Relaxed structures from a DFT study of Ar on Ni's site at the 1/2⟨110⟩ edge dislocation in Ni (Fm-3m)

They can include metastable forms and reference structures, such as a clean host or a free molecule. Learned potentials proposed many of the starting structures, and made any amorphous part.

The defect in the dipole's cell (ArNi743, net moment 477.4 μB), relaxed in RPBE with the first 506 atoms held:
744
Lattice="39.1815 0 0 0.065 24.6281 2.177 0 0 8.7077" pbc="T T T"
Ni 5.108 1.244 0.644
Ni 7.734 1.296 0.631
Ni 10.379 1.299 0.629
Ni 13.014 1.258 0.639
Ni 28.683 6.847 0.636
Ni 23.668 6.92 0.636
Ni 26.174 6.865 0.636
Ni 31.193 6.863 0.636
Ni 33.701 6.915 0.635
Ni 21.172 7.009 0.636
Ni 36.202 7.001 0.634
Ni 18.698 7.128 0.649
Ni 38.684 7.111 0.64
Ni 23.46 0.802 0.715
Ni 20.858 0.911 0.698
Ni 18.248 1.038 0.679
Ni 2.495 1.144 0.663
Ni 15.633 1.165 0.658
Ni 1.95 7.242 0.672
Ni 16.267 7.271 0.694
Ni 4.35 7.377 0.751
Ni 13.881 7.39 0.792
Ni 6.726 7.414 0.866
Ni 9.112 7.386 0.933
Ni 11.504 7.396 0.901
Ni 17.029 3.124 1.344
Ni 3.725 3.226 1.322
Ni 14.4 3.247 1.309
Ni 6.372 3.305 1.284
Ni 9.052 3.316 1.261
Ni 11.738 3.307 1.273
Ni 24.807 2.797 1.403
Ni 22.227 2.881 1.39
Ni 19.637 2.994 1.37
Ni 37.691 2.981 1.375
Ni 1.107 3.103 1.352
Ni 24.971 8.947 1.364
Ni 27.45 8.913 1.356
Ni 29.931 8.911 1.356
Ni 32.411 8.943 1.363
Ni 22.498 9.021 1.375
Ni 34.887 9.013 1.372
Ni 20.04 9.131 1.393
Ni 37.35 9.117 1.386
Ni 0.614 9.246 1.412
Ni 17.6 9.268 1.424
Ni 20.211 15.354 1.45
Ni 3.046 9.382 1.454
Ni 15.171 9.404 1.471
Ni 5.475 9.473 1.51
Ni 12.743 9.474 1.529
Ni 17.768 15.489 1.479
Ni 2.919 15.581 1.495
Ni 15.308 15.595 1.495
Ni 5.393 15.655 1.505
Ni 7.874 15.692 1.512
Ni 10.355 15.694 1.513
Ni 12.835 15.663 1.506
Ni 7.901 9.487 1.557
Ni 10.321 9.48 1.565
Ni 7.706 5.32 1.839
Ni 10.4 5.315 1.826
Ni 4.979 5.29 1.928
Ni 13.115 5.297 1.888
Ni 18.449 5.08 2.047
Ni 2.304 5.186 2.016
Ni 15.824 5.208 1.991
Ni 26.131 4.813 2.101
Ni 28.675 4.793 2.104
Ni 31.219 4.811 2.102
Ni 23.583 4.872 2.093
Ni 33.765 4.868 2.095
Ni 21.026 4.964 2.076
Ni 36.318 4.956 2.081
Ni 38.884 5.065 2.058
Ni 23.775 11.042 2.103
Ni 21.322 11.14 2.126
Ni 38.519 11.255 2.146
Ni 6.521 23.87 2.143
Ni 9.123 23.899 2.14
Ni 11.729 23.88 2.143
Ni 18.88 11.273 2.152
Ni 1.777 11.389 2.175
Ni 16.441 11.41 2.183
Ni 4.22 11.498 2.208
Ni 13.998 11.509 2.219
Ni 6.668 11.551 2.242
Ni 21.547 17.353 2.184
Ni 19.109 17.493 2.223
Ni 16.632 17.608 2.233
Ni 4.101 17.68 2.233
Ni 6.608 17.737 2.232
Ni 11.627 17.743 2.233
Ni 14.134 17.693 2.233
Ni 9.118 17.758 2.233
Ni 22.154 23.455 2.208
Ni 19.539 23.582 2.188
Ni 16.931 23.709 2.169
Ni 3.924 23.797 2.155
Ni 14.329 23.814 2.152
Ni 9.111 11.559 2.261
Ni 11.552 11.55 2.251
Ni 1.19 1.083 2.85
Ni 16.941 1.103 2.846
Ni 3.801 1.199 2.83
Ni 14.324 1.217 2.825
Ni 6.419 1.277 2.813
Ni 9.055 1.302 2.806
Ni 11.7 1.285 2.81
Ni 29.938 6.85 2.813
Ni 24.92 6.888 2.813
Ni 27.428 6.852 2.813
Ni 32.447 6.885 2.813
Ni 22.418 6.961 2.812
Ni 34.953 6.954 2.812
Ni 19.931 7.065 2.817
Ni 37.446 7.053 2.812
Ni 0.732 7.174 2.829
Ni 17.476 7.196 2.843
Ni 22.589 13.151 2.85
Ni 22.16 0.853 2.884
Ni 19.554 0.973 2.865
Ni 3.156 7.313 2.882
Ni 15.07 7.342 2.914
Ni 20.15 13.279 2.883
Ni 0.512 13.399 2.909
Ni 17.709 13.417 2.911
Ni 2.961 13.516 2.931
Ni 15.26 13.531 2.935
Ni 5.305 19.762 2.947
Ni 7.85 19.805 2.942
Ni 10.393 19.809 2.942
Ni 12.938 19.773 2.947
Ni 5.539 7.412 2.986
Ni 12.693 7.405 3.028
Ni 5.42 13.593 2.951
Ni 7.882 13.627 2.967
Ni 10.342 13.628 2.97
Ni 12.802 13.6 2.956
Ni 20.642 19.477 3.014
Ni 18.051 19.599 2.978
Ni 2.755 19.685 2.958
Ni 15.489 19.701 2.958
Ni 7.917 7.398 3.088
Ni 10.31 7.385 3.107
Ni 7.709 3.316 3.446
Ni 10.396 3.313 3.439
Ni 38.988 3.041 3.541
Ni 18.335 3.058 3.535
Ni 2.413 3.166 3.515
Ni 15.718 3.189 3.505
Ni 5.044 3.275 3.48
Ni 13.074 3.287 3.467
Ni 26.21 8.926 3.536
Ni 28.69 8.908 3.532
Ni 31.171 8.923 3.536
Ni 23.733 8.979 3.546
Ni 33.65 8.973 3.544
Ni 23.518 2.835 3.574
Ni 20.934 2.935 3.558
Ni 21.267 9.072 3.56
Ni 36.121 9.061 3.555
Ni 18.818 9.197 3.583
Ni 38.576 9.179 3.574
Ni 1.832 9.315 3.608
Ni 16.385 9.34 3.623
Ni 21.427 15.282 3.606
Ni 18.992 15.424 3.644
Ni 3.975 21.765 3.647
Ni 6.55 21.832 3.638
Ni 11.697 21.841 3.638
Ni 14.274 21.78 3.647
Ni 9.123 21.859 3.636
Ni 4.26 9.437 3.658
Ni 13.957 9.45 3.677
Ni 6.689 9.487 3.714
Ni 9.111 9.482 3.743
Ni 11.531 9.481 3.729
Ni 1.686 15.53 3.666
Ni 16.54 15.546 3.665
Ni 4.155 15.623 3.677
Ni 14.072 15.634 3.678
Ni 6.633 15.678 3.686
Ni 9.115 15.697 3.69
Ni 11.595 15.683 3.687
Ni 19.453 21.563 3.685
Ni 16.857 21.684 3.663
Ni 9.055 5.318 4.001
Ni 11.751 5.312 4.023
Ni 6.346 5.315 4.052
Ni 14.48 5.262 4.12
Ni 19.742 5.019 4.241
Ni 37.598 5.008 4.248
Ni 0.997 5.125 4.218
Ni 17.145 5.144 4.201
Ni 3.63 5.245 4.156
Ni 24.858 4.838 4.275
Ni 27.404 4.798 4.28
Ni 29.947 4.797 4.28
Ni 32.491 4.835 4.277
Ni 22.306 4.915 4.263
Ni 35.04 4.909 4.266
Ni 25.005 11.011 4.269
Ni 22.548 11.086 4.291
Ni 20.1 11.204 4.315
Ni 0.557 11.322 4.337
Ni 17.661 11.343 4.344
Ni 2.625 23.747 4.339
Ni 5.222 23.839 4.325
Ni 15.63 23.765 4.337
Ni 7.821 23.89 4.318
Ni 10.426 23.895 4.318
Ni 13.029 23.852 4.323
Ni 2.998 11.449 4.368
Ni 5.444 11.532 4.402
Ni 12.774 11.536 4.413
Ni 15.22 11.467 4.377
Ni 7.89 11.559 4.431
Ni 10.331 11.557 4.436
Ni 20.335 17.426 4.386
Ni 2.849 17.64 4.411
Ni 17.874 17.554 4.407
Ni 5.354 17.713 4.409
Ni 12.881 17.723 4.41
Ni 15.385 17.654 4.41
Ni 7.863 17.752 4.409
Ni 10.373 17.755 4.41
Ni 20.846 23.517 4.375
Ni 18.234 23.647 4.355
Ni 18.248 1.038 5.032
Ni 2.495 1.144 5.017
Ni 5.109 1.244 4.998
Ni 15.633 1.165 5.012
Ni 7.734 1.296 4.985
Ni 10.379 1.299 4.983
Ni 13.014 1.258 4.993
Ni 28.683 6.847 4.99
Ni 23.668 6.92 4.989
Ni 26.174 6.865 4.99
Ni 31.193 6.863 4.99
Ni 33.701 6.915 4.989
Ni 21.172 7.009 4.99
Ni 36.202 7.001 4.988
Ni 18.698 7.128 5.003
Ni 38.684 7.111 4.994
Ni 1.95 7.242 5.026
Ni 16.267 7.271 5.048
Ni 21.369 13.211 5.044
Ni 23.46 0.802 5.069
Ni 20.858 0.911 5.052
Ni 4.35 7.376 5.105
Ni 13.881 7.39 5.146
Ni 18.93 13.349 5.075
Ni 1.735 13.461 5.097
Ni 16.486 13.479 5.1
Ni 4.189 13.56 5.118
Ni 6.651 13.615 5.137
Ni 9.112 13.63 5.148
Ni 11.572 13.618 5.142
Ni 14.032 13.571 5.123
Ni 4.031 19.727 5.128
Ni 14.212 19.741 5.128
Ni 16.768 19.653 5.144
Ni 6.578 19.788 5.12
Ni 9.122 19.812 5.119
Ni 11.665 19.796 5.121
Ni 6.726 7.414 5.22
Ni 19.341 19.54 5.171
Ni 9.112 7.386 5.287
Ni 11.504 7.395 5.255
Ni 6.372 3.305 5.638
Ni 9.051 3.316 5.615
Ni 11.738 3.307 5.626
Ni 22.227 2.881 5.744
Ni 19.637 2.994 5.724
Ni 37.691 2.981 5.728
Ni 1.107 3.103 5.706
Ni 17.029 3.124 5.698
Ni 3.725 3.226 5.675
Ni 14.4 3.247 5.663
Ni 24.971 8.947 5.717
Ni 27.45 8.913 5.71
Ni 29.931 8.911 5.71
Ni 32.411 8.943 5.716
Ni 22.498 9.021 5.729
Ni 34.887 9.013 5.726
Ni 20.04 9.131 5.746
Ni 37.35 9.117 5.739
Ni 24.807 2.797 5.757
Ni 0.614 9.246 5.765
Ni 17.6 9.268 5.778
Ni 3.046 9.382 5.808
Ni 15.171 9.404 5.825
Ni 20.211 15.354 5.804
Ni 17.768 15.489 5.833
Ni 2.919 15.581 5.849
Ni 15.308 15.595 5.849
Ni 18.153 21.625 5.85
Ni 2.686 21.719 5.832
Ni 15.564 21.736 5.831
Ni 5.263 21.803 5.819
Ni 12.985 21.815 5.818
Ni 7.837 21.851 5.813
Ni 10.41 21.855 5.814
Ni 5.475 9.473 5.864
Ni 7.901 9.487 5.911
Ni 10.321 9.48 5.919
Ni 12.743 9.474 5.883
Ni 5.393 15.655 5.858
Ni 7.874 15.692 5.866
Ni 10.355 15.694 5.867
Ni 12.835 15.663 5.86
Ni 20.758 21.497 5.875
Ni 7.706 5.32 6.193
Ni 10.4 5.315 6.18
Ni 13.115 5.297 6.241
Ni 15.824 5.208 6.345
Ni 4.98 5.29 6.282
Ni 23.583 4.872 6.447
Ni 33.765 4.868 6.449
Ni 21.026 4.964 6.43
Ni 36.318 4.956 6.435
Ni 18.449 5.08 6.401
Ni 38.884 5.065 6.412
Ni 2.304 5.186 6.37
Ni 26.131 4.813 6.455
Ni 28.675 4.793 6.458
Ni 31.219 4.811 6.456
Ni 23.775 11.042 6.457
Ni 21.322 11.14 6.479
Ni 18.88 11.273 6.506
Ni 38.519 11.255 6.5
Ni 1.777 11.389 6.529
Ni 16.441 11.41 6.537
Ni 21.547 17.353 6.537
Ni 19.539 23.582 6.542
Ni 16.931 23.709 6.523
Ni 3.924 23.797 6.508
Ni 14.329 23.814 6.506
Ni 6.521 23.87 6.497
Ni 9.123 23.899 6.494
Ni 11.729 23.88 6.496
Ni 4.22 11.498 6.562
Ni 13.998 11.509 6.572
Ni 6.668 11.551 6.596
Ni 9.111 11.559 6.614
Ni 11.552 11.55 6.605
Ni 19.109 17.493 6.577
Ni 16.632 17.608 6.587
Ni 4.101 17.68 6.587
Ni 6.608 17.737 6.586
Ni 11.627 17.743 6.587
Ni 14.134 17.693 6.587
Ni 9.118 17.758 6.587
Ni 22.154 23.455 6.562
Ni 22.16 0.853 7.238
Ni 19.554 0.973 7.219
Ni 1.19 1.083 7.204
Ni 16.941 1.103 7.2
Ni 3.801 1.199 7.184
Ni 14.324 1.217 7.179
Ni 6.419 1.277 7.167
Ni 9.056 1.302 7.16
Ni 11.699 1.285 7.164
Ni 29.938 6.85 7.167
Ni 24.92 6.888 7.167
Ni 27.428 6.852 7.167
Ni 32.447 6.885 7.167
Ni 22.418 6.961 7.166
Ni 34.953 6.954 7.166
Ni 19.931 7.065 7.171
Ni 37.446 7.053 7.167
Ni 0.732 7.174 7.183
Ni 17.476 7.196 7.197
Ni 3.156 7.313 7.236
Ni 22.589 13.151 7.204
Ni 20.15 13.279 7.237
Ni 15.07 7.342 7.268
Ni 5.539 7.412 7.34
Ni 0.512 13.399 7.263
Ni 17.709 13.417 7.265
Ni 2.961 13.516 7.285
Ni 15.26 13.531 7.289
Ni 5.42 13.593 7.305
Ni 7.882 13.627 7.321
Ni 10.342 13.628 7.324
Ni 12.802 13.6 7.31
Ni 18.051 19.599 7.332
Ni 2.755 19.685 7.312
Ni 15.489 19.701 7.312
Ni 5.305 19.762 7.3
Ni 7.85 19.805 7.296
Ni 10.393 19.809 7.296
Ni 12.938 19.773 7.301
Ni 7.917 7.398 7.442
Ni 12.694 7.405 7.382
Ni 20.642 19.477 7.368
Ni 10.31 7.385 7.461
Ni 5.044 3.275 7.834
Ni 7.709 3.316 7.8
Ni 10.396 3.314 7.793
Ni 13.074 3.287 7.821
Ni 23.518 2.835 7.928
Ni 20.934 2.935 7.912
Ni 38.988 3.041 7.895
Ni 18.335 3.058 7.889
Ni 2.413 3.167 7.869
Ni 15.718 3.19 7.859
Ni 26.21 8.926 7.89
Ni 28.69 8.908 7.886
Ni 31.171 8.923 7.89
Ni 23.733 8.979 7.9
Ni 33.65 8.973 7.898
Ni 21.267 9.072 7.914
Ni 36.121 9.061 7.909
Ni 18.818 9.197 7.937
Ni 38.576 9.179 7.928
Ni 1.832 9.315 7.962
Ni 16.385 9.34 7.977
Ni 4.26 9.437 8.012
Ni 13.957 9.45 8.031
Ni 21.427 15.282 7.961
Ni 18.992 15.424 7.998
Ni 1.686 15.53 8.02
Ni 16.54 15.546 8.019
Ni 4.155 15.623 8.031
Ni 14.072 15.634 8.032
Ni 6.633 15.678 8.04
Ni 9.115 15.697 8.045
Ni 11.595 15.683 8.042
Ni 19.453 21.563 8.038
Ni 16.857 21.684 8.016
Ni 3.975 21.765 8.001
Ni 6.55 21.832 7.992
Ni 11.697 21.841 7.992
Ni 14.274 21.78 8.001
Ni 9.123 21.859 7.99
Ni 6.689 9.487 8.068
Ni 9.111 9.482 8.098
Ni 11.531 9.481 8.083
Ni 6.346 5.315 8.406
Ni 9.054 5.318 8.355
Ni 11.751 5.312 8.377
Ni 3.63 5.245 8.51
Ni 14.48 5.262 8.474
Ni 24.858 4.838 8.629
Ni 27.404 4.798 8.634
Ni 29.947 4.797 8.635
Ni 32.491 4.835 8.631
Ni 22.306 4.915 8.617
Ni 35.04 4.909 8.62
Ni 19.742 5.019 8.595
Ni 37.598 5.008 8.602
Ni 0.997 5.125 8.572
Ni 17.145 5.144 8.556
Ni 25.005 11.011 8.623
Ni 22.548 11.086 8.645
Ni 20.1 11.204 8.669
Ni 0.557 11.322 8.691
Ni 17.661 11.343 8.698
Ni 2.998 11.449 8.722
Ni 15.22 11.467 8.731
Ni 20.335 17.426 8.74
Ni 20.846 23.517 8.729
Ni 18.234 23.647 8.709
Ni 2.625 23.747 8.694
Ni 5.222 23.839 8.679
Ni 15.63 23.765 8.691
Ni 7.821 23.89 8.672
Ni 10.426 23.895 8.672
Ni 13.029 23.852 8.677
Ni 5.444 11.532 8.757
Ni 12.774 11.536 8.767
Ni 7.89 11.559 8.785
Ni 10.331 11.557 8.79
Ni 2.85 17.64 8.765
Ni 17.874 17.554 8.761
Ni 5.354 17.713 8.763
Ni 12.881 17.723 8.764
Ni 15.385 17.654 8.764
Ni 7.863 17.752 8.763
Ni 10.373 17.755 8.764
Ni 21.369 13.211 9.398
Ni 18.93 13.349 9.429
Ni 1.735 13.461 9.452
Ni 16.486 13.479 9.454
Ni 4.189 13.56 9.472
Ni 6.651 13.615 9.491
Ni 9.112 13.63 9.502
Ni 11.572 13.618 9.496
Ni 14.032 13.571 9.477
Ni 19.341 19.54 9.525
Ni 4.031 19.727 9.482
Ni 14.212 19.741 9.482
Ni 16.768 19.653 9.498
Ni 6.578 19.788 9.475
Ni 9.121 19.812 9.473
Ni 11.665 19.796 9.475
Ni 20.758 21.497 10.229
Ni 18.153 21.625 10.204
Ni 2.686 21.719 10.186
Ni 15.564 21.736 10.185
Ni 5.263 21.803 10.173
Ni 12.985 21.815 10.173
Ni 7.837 21.851 10.168
Ni 10.41 21.855 10.168
Ni 26.052 0.741 0.719
Ni 28.658 0.701 0.707
Ni 31.26 0.708 0.701
Ni 33.86 0.797 0.69
Ni 36.464 0.907 0.687
Ni 39.07 1.027 0.679
Ni 29.955 2.745 1.398
Ni 27.383 2.754 1.402
Ni 32.524 2.788 1.392
Ni 35.102 2.876 1.383
Ni 25.067 15.126 1.365
Ni 32.345 15.087 1.371
Ni 22.641 15.219 1.411
Ni 34.777 15.195 1.414
Ni 37.201 15.344 1.453
Ni 0.461 15.47 1.479
Ni 31.075 17.062 2.017
Ni 26.326 17.174 2.031
Ni 28.712 17.194 1.978
Ni 26.233 10.983 2.087
Ni 28.694 10.962 2.08
Ni 31.158 10.974 2.089
Ni 33.622 11.027 2.106
Ni 36.076 11.127 2.123
Ni 23.949 17.227 2.12
Ni 33.476 17.182 2.122
Ni 35.875 17.351 2.192
Ni 38.32 17.477 2.218
Ni 1.61 17.588 2.229
Ni 27.364 23.318 2.222
Ni 30.032 23.275 2.205
Ni 32.671 23.334 2.186
Ni 24.747 23.369 2.226
Ni 35.307 23.458 2.18
Ni 37.917 23.581 2.181
Ni 1.332 23.696 2.17
Ni 27.476 13.03 2.801
Ni 29.919 13.017 2.803
Ni 32.369 13.044 2.829
Ni 25.031 13.066 2.822
Ni 27.346 0.726 2.897
Ni 29.961 0.699 2.879
Ni 32.557 0.747 2.87
Ni 24.749 0.774 2.898
Ni 35.167 0.855 2.87
Ni 37.769 0.969 2.862
Ni 34.817 13.134 2.856
Ni 37.254 13.268 2.883
Ni 34.394 19.334 2.974
Ar 31.44 19.444 3.023
Ni 36.895 19.473 2.973
Ni 0.231 19.585 2.962
Ni 25.869 19.289 3.148
Ni 23.238 19.359 3.065
Ni 28.455 19.265 3.21
Ni 26.278 15.101 3.521
Ni 28.699 15.088 3.497
Ni 31.12 15.072 3.531
Ni 28.67 2.744 3.578
Ni 26.093 2.777 3.581
Ni 31.239 2.762 3.572
Ni 33.811 2.828 3.565
Ni 36.396 2.931 3.556
Ni 33.559 15.131 3.57
Ni 23.853 15.163 3.565
Ni 35.981 15.28 3.614
Ni 38.417 15.41 3.645
Ni 24.648 21.344 3.746
Ni 22.047 21.439 3.713
Ni 35.446 21.444 3.68
Ni 38.021 21.564 3.674
Ni 1.409 21.672 3.661
Ni 27.259 21.305 3.763
Ni 29.835 21.339 3.831
Ni 32.909 21.395 3.762
Ni 29.876 17.147 4.192
Ni 27.505 17.168 4.171
Ni 27.464 10.97 4.26
Ni 29.926 10.965 4.261
Ni 32.39 10.995 4.276
Ni 34.85 11.074 4.292
Ni 37.298 11.191 4.311
Ni 32.291 17.084 4.285
Ni 25.134 17.183 4.253
Ni 22.753 17.285 4.335
Ni 34.649 17.294 4.34
Ni 37.085 17.418 4.385
Ni 0.368 17.536 4.402
Ni 26.04 23.348 4.409
Ni 28.651 23.33 4.406
Ni 31.349 23.276 4.365
Ni 23.443 23.412 4.397
Ni 34.026 23.423 4.373
Ni 36.623 23.525 4.362
Ni 39.217 23.64 4.353
Ni 31.26 0.712 5.048
Ni 33.857 0.79 5.044
Ni 36.467 0.909 5.043
Ni 39.071 1.026 5.034
Ni 26.255 13.043 4.986
Ni 28.7 13.027 4.976
Ni 31.144 13.028 4.992
Ni 23.809 13.103 5.013
Ni 33.594 13.083 5.021
Ni 36.035 13.203 5.046
Ni 26.048 0.744 5.075
Ni 28.66 0.698 5.063
Ni 38.474 13.333 5.073
Ni 38.138 19.53 5.144
Ni 1.495 19.637 5.136
Ni 21.927 19.413 5.209
Ni 35.568 19.414 5.156
Ni 24.565 19.313 5.286
Ni 27.234 19.271 5.366
Ni 32.894 19.276 5.405
Ni 29.879 19.26 5.511
Ni 32.524 2.788 5.746
Ni 35.1 2.873 5.736
Ni 25.067 15.124 5.719
Ni 27.491 15.092 5.683
Ni 29.917 15.094 5.693
Ni 32.339 15.094 5.74
Ni 29.956 2.745 5.752
Ni 27.384 2.752 5.756
Ni 22.641 15.219 5.765
Ni 34.769 15.207 5.771
Ni 37.199 15.344 5.807
Ni 0.46 15.47 5.833
Ni 0.121 21.617 5.844
Ni 25.963 21.31 5.937
Ni 31.383 21.251 5.909
Ni 23.35 21.381 5.905
Ni 34.133 21.374 5.876
Ni 36.724 21.502 5.855
Ni 28.588 21.293 5.955
Ni 28.698 17.169 6.335
Ni 26.233 10.983 6.44
Ni 28.695 10.965 6.435
Ni 31.158 10.977 6.445
Ni 26.322 17.173 6.384
Ni 31.094 17.215 6.362
Ni 33.621 11.029 6.461
Ni 36.075 11.13 6.477
Ni 23.948 17.225 6.475
Ni 33.472 17.186 6.5
Ni 35.873 17.352 6.54
Ni 30.018 23.283 6.54
Ni 32.676 23.332 6.522
Ni 35.315 23.461 6.546
Ni 37.919 23.581 6.536
Ni 1.332 23.696 6.524
Ni 38.319 17.476 6.57
Ni 1.61 17.589 6.583
Ni 27.352 23.325 6.591
Ni 24.745 23.369 6.581
Ni 27.355 0.714 7.245
Ni 29.962 0.696 7.235
Ni 32.559 0.746 7.225
Ni 35.159 0.846 7.218
Ni 37.767 0.967 7.216
Ni 27.476 13.028 7.155
Ni 29.921 13.027 7.157
Ni 25.032 13.067 7.176
Ni 32.37 13.054 7.183
Ni 34.816 13.14 7.21
Ni 37.255 13.266 7.236
Ni 24.751 0.771 7.251
Ni 34.348 19.338 7.334
Ni 36.88 19.471 7.32
Ni 0.228 19.585 7.315
Ni 23.24 19.359 7.419
Ni 25.892 19.288 7.504
Ni 28.514 19.268 7.545
Ni 31.389 19.287 7.603
Ni 28.671 2.742 7.931
Ni 26.096 2.773 7.933
Ni 31.239 2.76 7.928
Ni 33.811 2.827 7.918
Ni 36.393 2.927 7.909
Ni 26.28 15.104 7.875
Ni 28.699 15.088 7.855
Ni 31.125 15.096 7.878
Ni 33.557 15.143 7.935
Ni 23.854 15.164 7.92
Ni 35.984 15.278 7.966
Ni 38.418 15.408 7.998
Ni 32.802 21.292 8.005
Ni 35.429 21.443 8.043
Ni 38.014 21.561 8.027
Ni 1.406 21.671 8.015
Ni 24.655 21.341 8.098
Ni 27.284 21.302 8.128
Ni 29.965 21.26 8.059
Ni 22.049 21.439 8.067
Ni 27.515 17.173 8.529
Ni 29.903 17.168 8.498
Ni 27.463 10.969 8.613
Ni 29.925 10.965 8.614
Ni 32.391 10.996 8.628
Ni 34.85 11.072 8.644
Ni 25.139 17.187 8.606
Ni 32.27 17.166 8.617
Ni 37.298 11.189 8.664
Ni 22.755 17.285 8.689
Ni 34.666 17.28 8.7
Ni 37.094 17.416 8.735
Ni 28.696 23.294 8.746
Ni 31.352 23.309 8.687
Ni 33.988 23.389 8.711
Ni 36.615 23.521 8.716
Ni 39.216 23.639 8.707
Ni 0.371 17.535 8.755
Ni 26.05 23.341 8.762
Ni 23.445 23.411 8.75
Ni 26.254 13.043 9.34
Ni 28.697 13.022 9.329
Ni 31.144 13.026 9.342
Ni 23.809 13.104 9.367
Ni 33.595 13.081 9.374
Ni 36.038 13.198 9.399
Ni 38.475 13.332 9.427
Ni 33.134 19.262 9.433
Ni 35.624 19.413 9.503
Ni 38.152 19.529 9.494
Ni 1.5 19.637 9.489
Ni 24.558 19.314 9.634
Ni 29.766 19.267 9.616
Ni 21.925 19.413 9.563
Ni 27.212 19.279 9.713
Ni 27.488 15.096 10.037
Ni 29.903 15.07 10.031
Ni 31.409 21.337 10.063
Ni 34.104 21.372 10.22
Ni 36.729 21.504 10.209
Ni 0.123 21.618 10.198
Ni 25.96 21.313 10.288
Ni 28.632 21.288 10.303
Ni 23.349 21.381 10.258
